Relaxed structures: amorphous Si67Zr17Al9Mg7 oxynitride with 28% N

A learned potential made each cell by melting and quenching, and DFT then relaxed it at 0 K.

A cell of the glass, with its volume free (Al3Mg3N17O44Si25Zr6), relaxed in r2SCAN+rVV10:
98
Lattice="10.837 0 0 0 10.837 0 0 0 10.837" pbc="T T T"
Si 9.981 10.641 0.194
N 3.356 5.25 0.345
N 0.595 6.114 0.344
Si 10.668 4.559 0.414
N 2.531 9.965 0.394
Si 2.26 6.526 0.498
Si 8.325 8.798 0.526
N 8.343 10.595 0.469
N 5.352 7.381 0.635
Si 4.964 5.725 0.718
O 7.162 3.069 0.808
Si 6.75 0.078 0.969
Zr 1.873 1.159 0.971
O 0.984 3.655 1.245
N 9.279 4.759 1.299
O 6.756 9.262 1.39
O 0.082 10.473 1.537
O 2.533 7.545 1.747
O 8.779 7.807 1.693
Si 8.365 3.437 1.843
Mg 3.784 3.62 1.932
Si 2.888 9.144 1.855
N 3.505 1.414 2.141
Si 5.674 8.242 2.087
O 9.176 2.035 2.198
O 5.221 5.172 2.207
O 6.293 0.745 2.357
O 4.397 9.177 2.465
Zr 9.85 6.459 2.686
Si 0.907 3.586 2.912
Si 0.308 9.675 2.98
Si 4.968 1.391 3.061
N 0.851 1.909 3.065
O 0.155 8.107 3.103
O 1.979 9.925 3.052
O 5.206 2.964 3.228
O 7.698 3.933 3.25
O 2.392 4.158 3.361
O 6.308 7.584 3.441
Si 10.086 1.521 3.517
Al 6.024 4.431 3.598
O 10.672 4.598 3.597
N 10.244 10.681 4.003
Mg 2.326 0.948 4.132
N 8.698 6.387 4.302
O 8.214 9.079 4.444
O 4.853 0.841 4.602
Si 7.564 7.606 4.573
N 9.577 2.386 4.842
O 4.293 4.807 4.851
Si 2.821 4.082 4.993
Zr 8.863 4.376 5.126
O 6.634 4.974 5.229
Si 9.335 9.908 5.263
N 2.939 2.514 5.473
O 1.857 5.112 5.807
Si 4.077 1.398 6.006
O 3.04 0.079 6.097
Si 5.267 5.162 6.122
O 7.056 7.588 6.147
O 8.563 0.194 6.152
O 10.328 9.033 6.168
Si 9.065 1.734 6.302
O 7.795 2.783 6.512
O 2.418 8.477 6.509
O 10.213 4.591 6.593
O 4.737 6.6 6.561
O 5.008 9.18 6.616
Si 5.714 7.799 7.019
Al 0.8 8.353 7.031
Si 3.468 9.592 6.967
Si 0.826 5.143 7.094
N 4.984 1.508 7.45
O 5.311 4.193 7.374
O 10.21 1.742 7.458
Al 6.354 2.769 7.546
N 0.459 6.682 7.772
O 1.615 4.148 8.188
O 5.875 7.581 8.619
N 3.485 9.966 8.639
O 0.953 9.146 8.779
Zr 0.554 2.413 8.879
O 7.179 2.969 9.05
Zr 4.308 0.993 9.369
Mg 3.23 3.928 9.519
Zr 0.084 7.394 9.591
Si 2.394 9.261 9.677
N 2.43 1.948 9.892
O 10.412 3.805 9.86
O 2.287 7.583 10.011
Si 6.369 7.028 10.058
O 7.807 7.785 10.17
O 10.792 0.953 10.297
O 4.875 3.031 10.289
Si 6.42 3.61 10.287
N 6.169 5.331 10.348
O 9.925 9.034 10.524
O 5.747 0.328 10.596

A cell of the glass, with its volume free (Al4Mg2N18O45Si25Zr7), relaxed in r2SCAN+rVV10:
101
Lattice="10.8772 0 0 0 10.8772 0 0 0 10.8772" pbc="T T T"
Si 9.941 0.48 0.069
Si 4.545 8.255 0.181
O 0.617 0.936 0.262
N 4.467 1.51 0.383
Si 3.974 5.468 0.382
O 8.945 1.688 0.602
N 9.111 4.516 0.602
N 1.108 7.987 0.552
N 9.629 9.83 0.658
O 2.079 2.919 0.842
Si 8.096 3.058 0.835
Si 8.372 6.103 0.885
Zr 0.552 6.018 1.02
N 9.616 7.186 1.005
N 4.708 6.812 1.165
O 4.096 9.407 1.174
Si 3.62 2.661 1.318
O 4.214 4.178 1.328
Si 10.57 8.637 1.363
Zr 4.882 0.177 1.922
O 7.277 6.222 2.06
O 7.703 3.076 2.423
Si 5.762 6.63 2.522
O 3.867 1.815 2.713
O 6.612 0.696 2.753
N 1.057 5.637 2.932
N 0.18 8.556 3.002
N 5.787 8.174 3.381
Si 7.182 1.989 3.51
O 5.49 5.454 3.602
Al 1.354 7.289 3.75
O 3.993 10.332 3.655
O 2.496 3.346 3.886
O 3.029 7.767 3.901
Si 4.238 8.787 3.985
Si 1.283 4.365 4.052
O 8.608 8.098 4.096
O 10.82 3.46 4.342
Si 10.119 8.669 4.38
O 8.411 1.417 4.475
O 6.173 2.823 4.502
Si 7.076 8.344 4.536
O 1.622 0.376 4.641
Zr 3.204 1.59 4.714
N 9.91 10.169 5.169
Zr 6.179 4.641 5.254
O 0.36 7.752 5.348
O 1.709 5.323 5.359
N 7.018 9.852 5.402
O 6.767 6.983 5.5
Si 8.389 0.064 5.563
O 4.607 8.888 5.693
Si 0.531 10.838 5.736
O 4.805 0.747 5.767
Zr 9.834 2.688 5.853
O 8.268 4.203 5.891
O 4.4 5.613 6.071
Si 5.515 10.297 6.206
O 2.964 2.617 6.425
Si 2.802 5.492 6.502
O 0.254 1.295 6.633
Al 4.581 7.359 6.694
O 2.779 7.2 6.751
Al 1.21 8.085 6.949
O 1.162 9.819 6.861
N 8.418 0.928 6.976
O 10.483 4.183 7.014
Si 7.26 6.797 7.111
Si 9.088 4.998 7.175
O 6.587 5.215 7.319
N 8.886 6.641 7.291
O 5.484 10.184 7.842
N 5.968 7.593 7.885
Si 3.04 3.042 7.998
N 2.525 4.729 7.959
O 4.697 3.041 8.34
Mg 0.975 0.432 8.402
Si 8.374 0.149 8.485
N 8.014 9.357 8.629
O 8.716 4.329 8.736
O 1.237 7.476 8.672
Si 6.372 9.043 8.693
N 2.186 2.031 9.037
Al 1.663 5.752 9.143
O 9.833 0.451 9.257
O 7.218 0.807 9.446
Zr 6.568 5.003 9.384
O 1.675 9.953 9.492
Zr 5.628 1.888 9.671
O 4.721 5.38 9.841
O 0.026 5.533 9.782
Si 9.863 4.301 9.92
O 3.404 7.962 9.937
O 10.83 3.051 9.996
Si 1.826 8.498 9.981
Mg 8.705 8.428 10.28
O 5.859 8.861 10.263
Si 1.316 2.234 10.444
O 7.572 6.489 10.357
N 6.812 3.354 10.599
O 2.377 5.588 10.808

A cell of the glass, with its volume free (Al3Mg3N17O44Si25Zr6), relaxed in r2SCAN+rVV10:
98
Lattice="10.5738 0 0 0 10.5738 0 0 0 10.5738" pbc="T T T"
O 6.742 6.617 0.01
O 6.144 3.714 0.088
Zr 3.269 8.618 0.231
O 0.008 0.176 0.353
Si 10.478 7.039 0.493
O 10.178 5.394 0.715
N 2.669 4.752 0.93
O 4.206 7.158 1.314
Si 1.723 3.294 1.461
O 7.27 8.681 1.543
O 2.094 1.662 1.628
Si 5.667 3.534 1.609
O 4.427 2.525 1.741
O 7.966 0.758 1.81
O 2.541 9.663 1.835
O 7.838 5.345 1.904
Si 3.658 5.719 1.913
O 9.256 3.14 2.036
Si 9.322 4.776 1.993
N 10.242 7.926 1.951
Zr 0.492 9.895 2.041
O 5.491 10.425 2.035
O 5.152 5.025 2.139
Zr 6.662 6.89 2.116
Si 7.054 10.064 2.353
Zr 3.846 0.797 2.479
O 6.757 2.995 2.639
Si 8.115 2.13 2.729
O 1.266 3.627 2.997
N 10.123 5.499 3.303
O 2.986 6.011 3.361
Si 9.867 7.152 3.433
N 10.452 0.228 3.731
O 8.25 7.245 3.742
O 5.67 7.081 3.941
O 7.447 9.791 3.907
O 8.233 1.672 4.246
Si 0.449 4.403 4.209
O 4.011 9.224 4.246
N 3.89 1.226 4.561
Al 8.789 0.052 4.721
O 0.097 7.798 4.709
O 9.871 3.538 4.945
Si 2.903 5.6 4.95
Si 0.724 0.9 5.041
O 3.701 4.119 4.983
Si 4.736 7.924 4.951
O 1.625 2.278 5.24
Si 3.4 10.339 5.305
Si 3.246 2.597 5.366
N 1.349 5.18 5.431
O 1.771 10.278 5.378
Zr 7.445 7.277 5.617
N 3.493 7.033 5.78
O 10.01 1.167 6.085
O 7.042 5.405 6.078
O 5.852 8.345 6.06
N 8.925 9.085 6.236
Si 9.482 2.751 6.311
Si 10.316 7.955 6.316
N 7.903 2.787 6.837
N 3.693 9.667 6.849
O 3.717 2.41 6.92
N 9.62 6.494 6.959
Si 2.889 8.146 6.995
Al 0.504 5.161 7.064
Si 7.292 4.279 7.207
N 1.183 7.996 7.288
O 10.403 3.567 7.44
Si 8.126 9.331 7.779
O 6.877 10.384 7.839
O 5.8 3.945 7.939
Si 4.524 2.972 8.195
N 7.497 7.76 8.187
Mg 7.315 1.664 8.422
Si 8.729 6.531 8.444
Zr 4.798 10.305 8.453
O 0.78 0.816 8.605
O 3.157 7.76 8.621
N 8.04 4.975 8.67
N 1.457 5.488 8.677
O 5.301 6.215 8.739
O 5.296 1.663 8.791
Si 1.573 7.176 8.827
O 9.19 9.784 8.891
O 3.465 3.657 9.163
Si 6.161 7.449 9.278
Si 10.016 0.517 9.399
Mg 9.846 3.49 9.395
O 8.941 1.75 9.455
Al 6.374 5.038 9.592
O 9.587 7.152 9.686
O 5.325 8.778 9.709
Si 2.151 4.39 9.846
O 3.378 10.481 9.907
Mg 1.836 1.225 10.156
N 1.062 3.195 10.424
N 1.403 7.661 10.456

A cell of the glass, with its volume free (Al3Mg3N17O44Si25Zr6), relaxed in r2SCAN+rVV10:
98
Lattice="10.6999 0 0 0 10.6999 0 0 0 10.6999" pbc="T T T"
O 10.065 10.113 0.028
O 3.767 7.904 0.08
O 6.152 6.629 0.235
Si 9.706 6.378 0.331
O 8.456 5.248 0.532
Si 5.341 8.045 0.485
N 6.298 1.907 0.7
O 1.071 1.03 0.928
Si 2.517 1.732 0.882
O 3.639 0.606 0.954
Si 7.105 5.827 1.265
Si 0.388 10.31 1.259
O 1.402 9.088 1.388
Zr 5.414 0.036 1.615
N 9.082 2.155 1.673
N 10.456 6.589 1.886
Si 5.887 2.878 1.952
O 2.578 2.78 2.123
N 6.379 4.488 2.068
O 5.565 8.328 2.06
Al 1.237 7.678 2.351
Si 8.703 0.712 2.523
N 10.096 10.431 2.668
N 7.324 10.528 2.667
O 2.791 6.971 2.8
N 7.671 6.525 2.85
Si 9.69 2.97 3.051
Si 9.392 6.11 3.132
N 5.239 2.248 3.309
N 8.975 4.439 3.379
Si 7.294 4.84 3.518
O 4.753 10.037 3.506
Si 2.074 2.31 3.586
O 0.524 3.006 3.698
Zr 6.759 8.818 3.66
O 2.11 0.769 3.902
O 8.963 1.801 4.112
N 0.835 8.525 4.098
Si 10.202 9.603 4.136
Si 3.142 6.627 4.319
Mg 2.884 9.736 4.287
Al 4.76 3.412 4.647
O 4.327 5.504 4.585
O 9.855 6.511 4.646
O 8.752 8.932 4.573
O 2.881 3.229 4.699
Mg 5.173 0.708 4.79
O 1.656 6.057 4.87
N 6.528 4.476 4.959
Si 0.51 7.224 5.16
O 3.598 7.918 5.199
O 6.235 7.311 5.352
O 10.278 10.677 5.422
O 6.418 9.858 5.528
Si 9.451 1.35 5.631
Si 5.717 5.794 5.563
O 5.206 2.312 6.012
Zr 1.324 4.084 6.09
O 3.818 10.369 6.106
O 10.283 2.491 6.395
O 8.135 1.004 6.49
Mg 8.259 9.617 6.456
Zr 5.112 8.692 6.556
O 2.879 5.037 6.745
O 0.558 7.659 6.686
O 10.693 5.087 7.123
O 5.282 5.769 7.141
O 1.528 10.01 7.424
Zr 6.474 1.883 7.459
Si 3.115 10.322 7.61
N 1.559 2.909 7.805
Si 3.957 5.132 7.905
Si 0.665 8.713 7.906
O 5.759 0.108 8.031
Si 10.651 2.483 8.116
O 8.581 6.135 8.189
O 7.097 8.705 8.171
N 3.836 8.865 8.197
N 9.713 9.126 8.203
O 3.346 1.008 8.405
O 4.148 3.604 8.444
Si 9.802 5.098 8.5
O 10.514 0.976 8.672
Si 2.906 2.543 8.722
Al 8.52 7.741 8.815
O 6.843 3.096 8.877
N 9.563 3.455 8.946
O 3.486 6.209 8.985
O 1.501 8.043 9.154
Si 6.643 10.033 9.176
Si 3.121 7.773 9.289
Si 9.568 10.499 9.257
N 7.98 0.43 9.377
O 10.599 5.777 9.814
Zr 8.049 2.382 10.314
O 2.619 2.678 10.292
O 8.861 7.664 10.526
N 5.942 9.497 10.568

A cell of the glass, with its volume free (Al4Mg2N18O47Si26Zr7), relaxed in r2SCAN+rVV10:
104
Lattice="10.7633 0 0 0 10.7633 0 0 0 10.7633" pbc="T T T"
O 1.233 3.615 0.32
O 4.431 3.633 0.313
Mg 1.712 5.552 0.307
O 2.521 1.411 0.518
Si 9.224 7.495 0.533
N 9.256 3.746 0.622
O 0.068 7.994 0.661
Si 1.769 0.013 0.85
Si 8.022 2.62 0.903
O 0.169 0.245 1.129
O 5.76 7.812 1.145
Si 0.035 3.679 1.433
O 3.266 6.514 1.398
N 5.418 0.685 1.586
O 6.635 3.152 1.642
Al 4.731 2.62 1.849
N 8.465 1.289 1.894
N 8.387 6.857 1.897
O 0.381 5.225 2.008
N 2.635 9.942 2.031
Si 6.677 6.974 2.193
Si 10.137 0.892 2.393
N 5.859 5.49 2.375
Si 4.183 5.623 2.462
N 0.212 2.427 2.645
O 3.633 4.055 2.598
Si 6.942 0.832 2.658
Mg 2.281 8.013 2.743
Si 3.994 10.7 2.651
O 7.249 10.113 3.181
N 3.731 1.562 3.314
Zr 9.903 6.319 3.275
Zr 6.931 4.031 3.532
O 10.309 10.538 3.623
N 8.96 4.42 3.731
N 0.618 7.748 3.743
O 4.479 9.463 3.66
N 6.468 1.95 3.836
Zr 1.97 2.69 3.833
N 6.403 7.646 3.838
O 8.971 8.292 3.95
N 3.833 6.557 3.97
Si 7.478 8.888 4.179
Si 10.453 9.01 4.33
Si 4.813 8 4.378
Al 4.909 2.08 4.663
O 5.04 4.149 4.799
O 2.296 4.395 4.857
Si 3.684 5.19 5.05
O 1.874 1.555 5.411
Si 9.07 4.005 5.363
O 7.493 3.696 5.717
O 7.431 9.335 5.716
O 4.448 8.311 5.915
O 8.934 0.649 6.041
O 9.383 5.45 6.046
O 10.038 2.933 6.092
N 10.243 9.062 6.065
O 4.611 2.235 6.328
Si 8.752 9.865 6.509
O 4 5.436 6.626
O 2.528 10.094 6.71
Si 1.945 0.848 6.876
Zr 5.833 3.961 6.877
Si 9.802 1.6 7.014
O 1.162 6.931 7.092
Si 3.923 9.293 7.129
Si 10.665 7.944 7.317
O 0.444 0.94 7.448
N 6.9 5.798 7.452
Si 8.62 5.762 7.46
O 4.973 10.424 7.49
O 6.541 2.002 7.779
O 9.271 7.193 7.764
Al 4.804 1.345 7.89
O 2.837 1.646 8.021
O 8.499 9.767 8.047
Zr 2.786 6.274 8.094
O 3.626 8.209 8.31
O 9.037 1.735 8.43
O 9.042 4.578 8.538
O 4.885 3.68 8.665
O 0.215 8.699 8.717
Si 6.331 6.427 8.938
Si 7.523 1.506 8.973
O 2.328 4.67 9.163
O 6.363 8.018 9.17
Al 7.562 9.301 9.394
N 4.703 6.059 9.475
O 4.634 1.441 9.718
N 6.927 0.168 9.831
Zr 2.842 2.77 9.818
Si 5.338 4.527 10.018
O 2.052 7.22 10.019
Si 8.646 4.816 10.125
N 6.939 5.221 10.137
Si 0.952 8.454 10.099
O 7.402 2.616 10.163
O 9.498 6.196 10.347
O 1.766 9.817 10.303
Zr 4.287 7.872 10.533
O 4.531 9.768 10.474
Si 5.433 0.312 10.592
O 8.49 8.738 10.703

A cell of the glass, with its volume free (Al3Mg3N17O44Si25Zr6), relaxed in r2SCAN+rVV10:
98
Lattice="10.57 0 0 0 10.57 0 0 0 10.57" pbc="T T T"
N 4.527 8.271 0.13
Si 6.684 1.346 0.524
N 10.046 1.647 0.707
O 7.103 8.054 0.937
O 3.278 2.056 0.969
Si 8.881 8.333 0.961
N 5.802 0.107 1.21
O 8.649 4.665 1.217
Si 9.912 5.693 1.212
O 2.247 7.034 1.181
Zr 2.987 8.854 1.364
N 8.501 9.88 1.627
O 1.402 0.004 1.778
Si 9.017 0.954 1.848
Si 6.802 9.541 1.829
N 7.633 2.073 1.88
O 0.632 4.983 1.853
N 9.613 7.188 1.923
O 3.148 4.513 2.006
Si 2.049 5.721 2.103
Si 3.038 2.931 2.362
Si 7.99 3.756 2.381
O 1.487 2.501 2.628
Si 0.904 1.031 3.006
O 6.578 4.267 2.979
O 6.403 8.916 3.24
O 3.118 9.213 3.292
N 9.783 0.897 3.387
O 4.133 2.346 3.394
Mg 6.122 2.315 3.555
O 1.998 6.381 3.575
O 8.968 3.708 3.669
Mg 9.89 7.373 4
O 4.454 6.218 4.371
N 1.675 0.698 4.497
Si 2.151 9.611 4.499
O 7.485 6.901 4.567
Si 7.103 8.477 4.646
O 0.812 8.632 4.743
O 8.642 9.208 4.662
Si 8.916 0.285 4.78
O 2.76 4.218 4.791
Si 2.893 5.824 4.801
O 7.266 0.813 4.911
Zr 6.157 5.359 4.896
O 10.17 5.741 4.948
Si 9.683 4.248 5.052
O 0.286 3.121 5.261
O 5.713 3.373 5.259
Zr 3.866 2.766 5.556
Si 0.767 1.662 5.675
N 6.093 9.021 5.845
O 2.947 9.222 5.865
Si 6.135 0.096 6.067
N 9.938 0.73 6.098
O 4.608 0.79 6.129
O 8.54 4.036 6.244
N 2.49 6.636 6.22
Mg 4.497 7.812 6.391
Al 1.38 8.147 6.387
O 5.539 6.078 6.709
O 1.993 1.87 6.775
O 3.85 3.809 7.248
O 1.072 9.691 7.345
O 6.713 0.551 7.504
Zr 3.066 0.082 7.575
Si 10.218 10.495 7.596
Si 1.97 6.111 7.771
O 0.638 7.228 7.829
Si 8.303 4.322 7.869
O 8.848 9.659 7.871
N 1.272 4.606 8.003
O 8.725 5.872 8.081
O 4.101 9.02 8.083
O 6.76 4.012 8.196
Al 2.545 3.268 8.381
Zr 5.142 5.143 8.458
Si 7.516 10.286 8.634
N 3.197 6.615 8.816
N 10.568 0.875 8.908
N 9.33 3.38 8.948
Al 9.795 6.931 8.885
N 3.263 1.494 9.055
O 6.678 9.033 9.17
Si 0.244 4.188 9.264
Si 3.458 8.172 9.355
O 6.173 6.434 9.6
Si 9.336 1.797 9.696
O 3.799 3.948 9.684
N 7.831 0.942 9.812
O 1.27 3.102 9.954
O 9.341 8.173 10.003
O 2.307 9.339 9.952
O 10.404 5.641 10.123
Si 4.129 2.446 10.187
Si 6.082 7.906 10.177
Zr 1.366 1.067 10.499
O 5.697 2.482 10.5
